Relaxed crystal structures

Rb2MnCl4F2 (I4/mmm), relaxed in r2SCAN+rVV10:
{"group": "I4/mmm", "cell": {"a": 6.722, "c": 9.423}, "sites": [["Rb", "4d", 0, 0.5, 0.25], ["Mn", "2a", 0, 0, 0], ["Cl", "8h", 0.2401, 0.2401, 0], ["F", "4e", 0, 0, 0.1911]]}

MnClF2 (P4/mmm), relaxed in r2SCAN+rVV10:
{"group": "P4/mmm", "cell": {"a": 3.799, "c": 4.726}, "sites": [["Mn", "1a", 0, 0, 0], ["Cl", "1b", 0, 0, 0.5], ["F", "2f", 0, 0.5, 0]]}

Rb4Mn3Cl4F8 (I4/mmm), relaxed in r2SCAN+rVV10:
{"group": "I4/mmm", "cell": {"a": 9.803, "c": 9.561}, "sites": [["Rb", "8f", 0.25, 0.25, 0.25], ["Mn", "2a", 0, 0, 0], ["Mn", "4c", 0, 0.5, 0], ["Cl", "8i", 0.2373, 0, 0], ["F", "16n", 0, 0.3627, 0.3684]]}

MnCl (P-3m1), relaxed in r2SCAN+rVV10:
{"group": "P-3m1", "cell": {"a": 3.394, "c": 8.239}, "sites": [["Mn", "2d", "1/3", "2/3", 0.1243], ["Cl", "2d", "1/3", "2/3", 0.6876]]}

Mn3Cl2 (R-3m), relaxed in r2SCAN+rVV10:
{"group": "R-3m", "cell": {"a": 3.299, "c": 30.855}, "sites": [["Mn", "3a", 0, 0, 0], ["Mn", "6c", 0, 0, 0.3988], ["Cl", "6c", "-1/3", "1/3", 0.116]]}

Mn2F5 (C2/c), relaxed in r2SCAN+rVV10:
{"group": "C2/c", "cell": {"a": 8.64, "b": 6.161, "c": 7.7, "beta": 117.57}, "sites": [["Mn", "4a", 0, 0, 0], ["Mn", "4e", 0, 0.5334, 0.25], ["F", "4e", 0, 0.867, 0.25], ["F", "8f", 0.0218, 0.6992, 0.9509], ["F", "8f", 0.2429, 0.0319, 0.1347]]}

Mn7Cl8 (R3m), relaxed in r2SCAN+rVV10:
{"group": "R3m", "cell": {"a": 6.997, "c": 23.859}, "sites": [["Mn", "3a", 0, 0, 0.3743], ["Mn", "9b", 0.8715, 0.1285, 0.053], ["Mn", "9b", 0.1682, 0.8318, 0.9616], ["Cl", "3a", 0, 0, 0.1337], ["Cl", "9b", 0.5057, 0.4943, 0.095], ["Cl", "3a", 0, 0, 0.9], ["Cl", "9b", 0.5086, 0.4914, 0.9134]]}

Rb2Mn3Cl8 (P-3m1), relaxed in r2SCAN+rVV10:
{"group": "P-3m1", "cell": {"a": 7.06, "c": 9.24}, "sites": [["Rb", "2d", "1/3", "2/3", 0.8682], ["Mn", "1a", 0, 0, 0], ["Mn", "2d", "1/3", "2/3", 0.2936], ["Cl", "2d", "1/3", "2/3", 0.5354], ["Cl", "6i", 0.1646, 0.8354, 0.1616]]}
